Relaxed structures: Bi4SeS2

One point defect at a time was put into Bi4SeS2: Se vacancy; S-on-Se antisite. The perfect cell has 28 atoms. Its lattice was held, and the atoms relaxed.

Bi4SeS2 (R-3m), relaxed in r2SCAN+D3(BJ) (VASP):
{"group": "R-3m", "cell": {"a": 4.204, "c": 39.985}, "sites": [["Bi", "6c", 0, 0, 0.1448], ["Bi", "6c", 0, 0, 0.2862], ["S", "6c", 0, 0, 0.4142], ["Se", "3a", 0, 0, 0]]}

Bi4SeS2 (R-3m), relaxed in rev-vdW-DF2 (Quantum ESPRESSO):
{"group": "R-3m", "cell": {"a": 4.232, "c": 39.298}, "sites": [["Bi", "6c", 0, 0, 0.1439], ["Bi", "6c", 0, 0, 0.2855], ["S", "6c", 0, 0, 0.4162], ["Se", "3a", 0, 0, 0]]}

A neutral Se vacancy in Bi4SeS2 (R-3m), 28-atom cell, relaxed in r2SCAN+D3(BJ) (VASP):
{"group": "R-3m", "cell": {"a": 8.407, "c": 39.985}, "sites": [["Bi", "6c", 0, 0, 0.1456], ["Bi", "6c", 0, 0, 0.2866], ["Bi", "18h", 0.0022, 0.5011, 0.1443], ["Bi", "18h", 0.0114, 0.5057, 0.7119], ["S", "6c", 0, 0, 0.4093], ["S", "18h", 0.0036, 0.5018, 0.5864], ["Se", "9e", 0, 0.5, 0]]}

A neutral Se vacancy in Bi4SeS2 (R-3m), 28-atom cell, relaxed in rev-vdW-DF2 (Quantum ESPRESSO):
{"group": "R-3m", "cell": {"a": 8.463, "c": 39.298}, "sites": [["Bi", "6c", 0, 0, 0.1449], ["Bi", "6c", 0, 0, 0.2856], ["Bi", "18h", 0.0023, 0.5012, 0.1435], ["Bi", "18h", 0.0112, 0.5056, 0.7126], ["S", "6c", 0, 0, 0.4117], ["S", "18h", 0.0034, 0.5017, 0.5843], ["Se", "9e", 0, 0.5, 0]]}

A neutral S-on-Se antisite in Bi4SeS2 (R-3m), 28-atom cell, relaxed in r2SCAN+D3(BJ) (VASP):
{"group": "R-3m", "cell": {"a": 8.407, "c": 39.985}, "sites": [["Bi", "6c", 0, 0, 0.1449], ["Bi", "6c", 0, 0, 0.2862], ["Bi", "18h", 0.0005, 0.5002, 0.1447], ["Bi", "18h", 0.0034, 0.5017, 0.7126], ["S", "3a", 0, 0, 0], ["S", "6c", 0, 0, 0.4124], ["S", "18h", 0.0013, 0.5007, 0.5863], ["Se", "9e", 0, 0.5, 0]]}

A neutral S-on-Se antisite in Bi4SeS2 (R-3m), 28-atom cell, relaxed in rev-vdW-DF2 (Quantum ESPRESSO):
{"group": "R-3m", "cell": {"a": 8.463, "c": 39.298}, "sites": [["Bi", "6c", 0, 0, 0.1443], ["Bi", "6c", 0, 0, 0.2854], ["Bi", "18h", 0.001, 0.5005, 0.1438], ["Bi", "18h", 0.0037, 0.5019, 0.7134], ["S", "3a", 0, 0, 0], ["S", "6c", 0, 0, 0.4143], ["S", "18h", 0.0014, 0.5007, 0.5842], ["Se", "9e", 0, 0.5, 0]]}
